Relaxed structures: Fm-3m Ag(111) on P63/mmc Na3As(0001)

3 cells of Ag(111) on 1 of Na3As(0001), with [11-2] along [11-20]; the film is strained by +0.2% and +0.2% in the plane and +0.0% along its normal. The learned potential PET-MAD placed the film on the substrate, for up to three pairs of terminations. DFT then relaxed up to 6 Å on each side of the interface, with the rest of the substrate held and the rest of the film rigid, and the same atoms of each slab alone.

The strained slab of Fm-3m Ag(111) alone (Ag15), relaxed in r2SCAN+rVV10:
15
Lattice="5.0107 0 0 -2.5054 4.3394 0 0 0 23.04" pbc="T T F"
Ag 2.638 1.399 6.819
Ag 0.133 2.845 6.819
Ag -2.372 4.292 6.816
Ag -0.7 1.398 9.176
Ag 1.806 2.844 9.176
Ag -0.699 4.29 9.176
Ag 0.97 1.398 11.519
Ag -1.535 2.844 11.519
Ag 0.97 4.291 11.519
Ag 2.642 1.394 13.867
Ag 0.137 2.841 13.867
Ag -2.369 4.287 13.867
Ag -0.699 1.397 16.224
Ag 1.806 2.844 16.224
Ag -0.699 4.29 16.224
